Relaxed surfaces of Sb4As3Se (Pm)

Miller indices refer to the conventional cell with roughly a = 7.4 Å, b = 4.0 Å, c = 7.5 Å, beta = 107.2°. A slab's termination, or an adsorbate's site, needn't be the most stable one. Unless it was free, the lattice is the bulk crystal's, which may come from another functional.

A (10-3) slab (15 As, 20 Sb and 5 Se atoms), relaxed in r2SCAN+rVV10 with the first 20 atoms held:
40
Lattice="4.0002 0 0 0 20.8358 0 0 0 28.708" pbc="T T F"
As 0 1.877 11.713
As 0 12.308 11.721
Sb 0 17.45 11.973
Sb 0 7.176 12.068
As 2 8.957 13.029
Se 2 19.378 12.965
Sb 2 3.83 13.328
Sb 2 14.266 13.275
As 0 5.483 14.185
As 0 15.888 14.176
Sb 0 10.625 14.437
Sb 0 0.351 14.532
Se 2 12.554 15.429
As 2 2.132 15.492
Sb 2 7.442 15.738
Sb 2 17.841 15.792
As 0 9.064 16.64
As 0 19.494 16.649
Sb 0 3.8 16.901
Sb 0 14.362 16.995
Sb 0 20.738 7.226
As 2 1.492 8.049
Sb 2 17.422 8.353
As 0 18.971 9.316
Sb 0 3.564 9.611
Sb 0 13.945 9.583
Se 2 5.22 10.365
As 2 15.682 10.499
Sb 2 0.358 10.623
Sb 2 10.648 10.882
Se 2 5.628 17.743
As 2 15.982 18.017
Sb 2 0.708 18.163
Sb 2 11.08 18.317
As 0 2.254 19.135
As 0 12.673 19.059
Sb 0 18 19.361
Se 2 19.658 20.24
Sb 2 14.946 20.687
As 0 16.502 21.58

A (103) slab (36 As, 48 Sb and 12 Se atoms), relaxed in r2SCAN+rVV10 with the first 40 atoms held:
96
Lattice="8.0003 0 0 0 24.9612 0 0 0 28.2754" pbc="T T F"
Sb 0 0.003 11.942
Sb 4 0.003 11.942
Sb 0 12.544 12.104
Sb 4 12.544 12.104
As 2 6.096 12.17
As 6 6.096 12.17
Se 2 18.536 12.219
Se 6 18.536 12.219
Sb 2 3.446 12.909
Sb 6 3.446 12.909
Sb 2 15.88 12.941
Sb 6 15.88 12.941
As 0 9.579 13.295
As 4 9.579 13.295
As 0 22.065 13.31
As 4 22.065 13.31
Sb 0 6.962 13.999
Sb 4 6.962 13.999
As 2 13.054 14.227
As 6 13.054 14.227
Sb 0 19.502 14.16
Sb 4 19.502 14.16
Se 2 0.533 14.276
Se 6 0.533 14.276
Sb 2 10.404 14.965
Sb 6 10.404 14.965
Sb 2 22.838 14.997
Sb 6 22.838 14.997
As 0 4.062 15.367
As 4 4.062 15.367
As 0 16.538 15.352
As 4 16.538 15.352
Sb 0 13.92 16.056
Sb 4 13.92 16.056
Sb 0 1.499 16.217
Sb 4 1.499 16.217
Se 2 7.491 16.332
Se 6 7.491 16.332
As 2 20.012 16.284
As 6 20.012 16.284
As 4.048 1.682 7.059
As 7.952 1.682 7.059
Sb 4.519 24.083 7.546
Sb 7.481 24.083 7.546
Se 6 5.009 8.179
Se 2 4.786 8.273
Sb 6 2.408 8.748
Sb 2 2.05 8.801
As 0.011 8.287 9.13
As 3.989 8.287 9.13
As 4.065 20.843 9.142
As 7.935 20.843 9.142
Sb 4.538 18.3 9.714
Sb 7.463 18.3 9.714
As 6 24.3 9.898
Sb 0.023 5.741 9.972
Sb 3.977 5.741 9.972
As 2 24.23 10.221
Se 6 11.643 10.337
Se 2 11.651 10.321
Sb 6 21.74 10.737
Sb 6 8.947 10.845
Sb 2 21.519 10.784
Sb 2 8.98 10.852
As 0.009 2.627 11.272
As 3.991 2.627 11.272
As 4.005 15.158 11.262
As 7.995 15.158 11.262
Sb 2 4.943 16.98
Sb 6 4.953 16.981
Sb 2 17.343 17.01
Sb 6 17.354 16.99
As 0.011 23.473 17.477
As 3.989 23.473 17.477
As 0 10.937 17.565
As 4 10.937 17.565
Sb 0.038 20.866 18.111
Sb 3.962 20.866 18.111
Se 2 14.329 18.214
Se 6 14.336 18.209
As 2 1.917 18.496
As 6 1.883 18.478
Sb 4.004 8.446 18.715
Sb 7.997 8.446 18.715
Sb 2 11.911 19.093
Sb 6 11.917 19.091
Sb 2 24.228 19.168
Sb 6 24.215 19.189
As 4.017 5.271 19.427
As 7.983 5.271 19.427
Sb 4.054 2.723 20.233
Sb 7.947 2.723 20.233
As 2 8.678 20.549
As 6 8.715 20.549
Sb 2 6.056 21.083
Sb 6 6.092 21.096

A (21-2) slab (15 As, 20 Sb and 5 Se atoms), relaxed in r2SCAN+rVV10 with the first 12 atoms held:
40
Lattice="8.7135 0 0 -4.2352 9.9356 0 0 0 25.9449" pbc="T T F"
As 0.212 1.619 11.689
As 4.584 1.619 11.689
Sb 0.014 6.443 11.884
Sb 4.543 6.441 11.887
As -1.998 8.181 12.897
Se 2.391 8.213 12.853
Sb 6.432 3.126 13.015
Sb 2.061 3.094 13.059
As 0.212 4.84 14.061
As 4.584 4.84 14.061
Sb 0.014 9.664 14.256
Sb 4.543 9.662 14.259
Sb 3.949 9.431 7.036
Sb 4.48 0.024 7.184
As 6.625 1.42 8.025
Se 2.688 1.739 8.012
Sb 2.496 7.07 7.985
Sb -1.876 6.734 8.341
As 0.415 8.239 9.247
As 4.753 8.171 9.281
Sb 0.09 3.241 9.533
Sb 4.342 3.214 9.491
As -1.819 4.974 10.447
Sb 6.534 0.133 10.529
Se 2.323 4.723 10.462
Sb -2.06 9.892 10.788
Se 6.619 1.299 15.295
As 2.272 1.382 15.294
Sb 2.071 6.444 15.524
Sb -2.167 6.518 15.56
As 0.12 8.076 16.399
As 4.549 8.096 16.417
Sb 3.994 3.191 16.703
Sb 0 3.391 16.819
As 2.118 4.825 17.701
Se -1.968 4.939 17.664
Sb 1.85 0.183 17.793
Sb 6.32 0.202 17.845
As -0.152 1.624 18.808
As 4.22 1.597 18.765

A (10-3) slab (15 As, 20 Sb and 5 Se atoms), relaxed in r2SCAN+rVV10 with the first 14 atoms held:
40
Lattice="4.0002 0 0 0 20.8358 0 0 0 26.3474" pbc="T T F"
Sb 2 3.83 10.958
As 0 5.483 11.816
As 0 15.888 11.807
Sb 0 10.625 12.068
Sb 0 0.351 12.162
As 2 2.132 13.123
Se 2 12.554 13.06
Sb 2 7.442 13.369
Sb 2 17.841 13.422
As 0 9.064 14.271
As 0 19.494 14.28
Sb 0 3.8 14.532
Sb 0 14.362 14.626
Se 2 5.729 15.523
Sb 0 3.733 7.301
Sb 0 13.899 7.314
Sb 2 1.165 7.631
As 2 15.483 8.115
Se 2 5.495 8.16
Sb 2 10.584 8.478
As 0 1.976 9.258
As 0 12.138 9.42
Sb 0 7.192 9.659
Sb 0 17.548 9.675
Se 2 19.188 10.453
As 2 8.917 10.665
Sb 2 14.36 10.733
As 2 15.994 15.643
Sb 2 0.659 15.774
Sb 2 11.127 15.929
As 0 2.224 16.727
As 0 12.739 16.779
Sb 0 17.984 17.021
Sb 0 8.018 17.194
Se 2 19.667 17.868
As 2 9.565 18.129
Sb 2 4.719 18.3
Sb 2 14.955 18.393
As 0 6.215 19.197
As 0 16.525 19.253

A (211) slab (15 As, 20 Sb and 5 Se atoms), relaxed in r2SCAN+rVV10 with the first 14 atoms held:
40
Lattice="8.4124 0 0 -1.9327 10.6263 0 0 0 25.5705" pbc="T T F"
Se 0.481 8.756 11.124
As 4.7 8.72 11.177
Sb 6.476 6.674 11.539
Sb 2.386 6.588 11.734
As 0.518 4.735 12.338
As 4.647 4.749 12.258
Sb 2.331 2.726 12.687
Sb 6.519 2.662 12.746
Se 0.511 0.796 13.421
As 4.731 0.759 13.474
Sb 4.574 9.339 13.836
Sb 0.484 9.254 14.032
As 2.745 7.415 14.555
As 7.028 7.401 14.635
Sb 5.822 1.82 7.514
As -1.748 9.883 7.837
As 2.578 10.189 7.84
Sb 4.516 8.384 8.284
Sb -0.025 7.958 8.369
As 6.712 5.956 8.961
Se 2.585 5.869 9.052
Sb 4.295 3.779 9.339
Sb 0.191 4.155 9.612
As 6.789 2.075 10.013
As 2.433 1.97 10.076
Sb 0.099 0.012 10.44
Sb 4.257 0.069 10.467
Sb 4.626 5.353 14.965
Sb 0.347 5.423 15.263
Se 6.931 3.531 15.513
As 2.795 3.469 15.582
Sb 4.446 1.392 16.101
Sb 0.508 1.319 16.367
As 0.655 10.202 16.634
As 4.989 10.146 16.673
Sb 6.558 8.131 17.227
Sb 2.601 7.774 17.338
As 0.745 5.865 17.896
Se 4.742 6.312 17.876
Sb 2.158 3.64 18.144
